Relaxed structures from a DFT study of the gas-phase reaction Al(CH3CH(CH3)O)(CH3)2 + SiH3OH → Al(CH3CH(CH3)O)(OSiH3)(CH3) + CH4; second reactant: a molecular model of a lone silanol, in its smallest model, surface modeled: silica

They can include metastable forms and fragments. Learned potentials proposed many of the starting structures.

A free molecule (4 H, 1 O and 1 Si atoms, singlet), relaxed in ωB97X-D3(BJ):
6
pbc="F F F"
O -0.212 1.239 -0.26
H 0.607 1.727 -0.379
Si -0.109 -0.375 0.082
H 0.634 -0.617 1.349
H -1.503 -0.855 0.214
H 0.583 -1.119 -1.006

A free molecule (1 Al, 4 C, 13 H, 2 O and 1 Si atoms, singlet), relaxed in ωB97X-D3(BJ):
21
pbc="F F F"
Al -1.131 0.644 0.684
C -2.672 1.307 1.643
H -3.245 0.494 2.116
H -2.369 2.017 2.431
H -3.35 1.857 0.968
C 1.57 -1.465 0.675
H 2.353 -2.141 0.296
H 1.544 -1.548 1.773
H 1.854 -0.433 0.41
C 0.207 -1.817 0.084
H -0.029 -2.863 0.354
C 0.189 -1.7 -1.438
H 0.442 -0.674 -1.753
H -0.81 -1.948 -1.829
H 0.92 -2.385 -1.896
O -0.808 -1.013 0.658
O -0.115 1.731 -0.123
Si 1.075 2.338 -1.041
H 0.955 1.853 -2.444
H 2.407 1.922 -0.52
H 1.014 3.823 -1.047

The reactants' complex (1 Al, 5 C, 17 H, 2 O and 1 Si atoms, singlet), relaxed in ωB97X-D3(BJ):
26
pbc="F F F"
Al -0.592 0.796 0.9
C -2.109 -0.216 1.6
H -2.883 -0.365 0.826
H -2.605 0.304 2.438
H -1.813 -1.216 1.96
C -0.798 2.626 0.246
H -1.526 2.679 -0.583
H -1.171 3.307 1.031
H 0.152 3.045 -0.129
C -0.258 -2.165 -1.156
H 0.131 -2.799 -0.346
H -1.307 -1.918 -0.927
H -0.234 -2.74 -2.095
C 0.572 -0.893 -1.284
H 1.62 -1.164 -1.507
C 0.062 0.046 -2.369
H 0.094 -0.443 -3.354
H 0.673 0.96 -2.409
H -0.983 0.338 -2.168
O 0.592 -0.205 -0.037
O 0.916 0.666 2.023
H 1.196 1.038 2.861
Si 2.14 -0.255 1.116
H 2.093 -1.741 1.082
H 2.925 0.371 0.017
H 3.113 -0.055 2.264
